Relaxed structures: P-3m1 CaI2(0001) on P63/m LaBr3(10-10)

2 cells of CaI2(0001) on 1 of LaBr3(10-10), with [11-20] along [0001]; the film is strained by +2.9% and +0.9% in the plane and −2.1% along its normal. The learned potential PET-MAD placed the film on the substrate, for up to three pairs of terminations. DFT then relaxed up to 6 Å on each side of the interface, with the rest of the substrate held and the rest of the film rigid, and the same atoms of each slab alone.

The interface (18 Br, 6 Ca, 12 I and 6 La atoms), relaxed in r2SCAN+rVV10:
42
Lattice="4.5152 0 0 0 7.973 0 0 0 53.76" pbc="T T F"
Br 1.13 4.936 7.212
Br 1.13 1.825 8.679
La 3.39 4.005 8.993
Br 3.39 7.08 9.288
Br 1.129 4.815 10.949
La 1.128 7.946 11.228
Br 3.385 2.066 11.467
Br 3.386 6.712 12.935
Br 1.129 1.261 14.126
Br 1.129 5.865 15.593
La 3.386 0 15.832
Br 3.386 3.139 16.189
Br 1.129 0.847 17.778
La 1.129 3.987 18.134
Br 3.386 6.095 18.373
Br 3.386 2.725 19.84
Br 1.129 5.248 21.031
Br 1.127 1.918 22.496
La 3.385 4.023 22.75
Br 3.384 7.165 22.968
Br 1.127 4.879 24.678
La 1.126 7.971 24.936
Br 3.384 2.167 25.326
Br 3.383 6.946 26.638
I 1.113 0.599 29.406
I 3.367 4.421 29.465
Ca 3.369 7.142 31.073
Ca 1.11 3.166 31.237
I 3.367 1.761 32.9
I 1.11 5.863 32.853
I 1.097 0.465 36.297
I 3.355 4.452 36.297
Ca 1.097 3.123 38.04
Ca 3.355 7.109 38.04
I 3.355 1.794 39.783
I 1.097 5.781 39.783
I 1.1 0.427 43.134
I 3.357 4.413 43.134
Ca 1.101 3.072 44.868
Ca 3.359 7.059 44.868
I 3.359 1.734 46.598
I 1.102 5.721 46.598

The strained slab of P-3m1 CaI2(0001) alone (6 Ca and 12 I atoms), relaxed in r2SCAN+rVV10:
18
Lattice="4.5152 0 0 0 7.973 0 0 0 30.24" pbc="T T F"
I 1.077 0.578 6.566
I 3.338 4.566 6.563
Ca 1.08 3.227 8.298
Ca 3.337 7.211 8.294
I 3.339 1.886 10.032
I 1.079 5.874 10.032
I 1.082 0.469 13.377
I 3.34 4.455 13.377
Ca 1.082 3.127 15.119
Ca 3.34 7.113 15.119
I 3.34 1.798 16.862
I 1.082 5.784 16.862
I 1.085 0.43 20.213
I 3.342 4.417 20.213
Ca 1.086 3.076 21.948
Ca 3.344 7.063 21.948
I 3.345 1.738 23.677
I 1.087 5.724 23.677
